Relaxed structures from a DFT study of the gas-phase abstraction B(CH3)3 + H → B(CH2)(CH3)2 + H2

They can include metastable forms and fragments. Learned potentials proposed many of the starting structures.

A free molecule (1 B, 3 C and 8 H atoms, doublet), relaxed in ωB97X-D3(BJ):
12
pbc="F F F"
C 1.121 -1.254 -0.225
H 1.974 -1.177 -0.912
H 1.056 -2.214 0.303
B 0.1 -0.112 -0.021
C -1.07 -0.273 1.027
H -1.311 -1.315 1.29
H -0.742 0.222 1.962
H -1.994 0.245 0.724
C 0.223 1.221 -0.858
H -0.478 1.139 -1.712
H -0.1 2.112 -0.295
H 1.221 1.407 -1.284
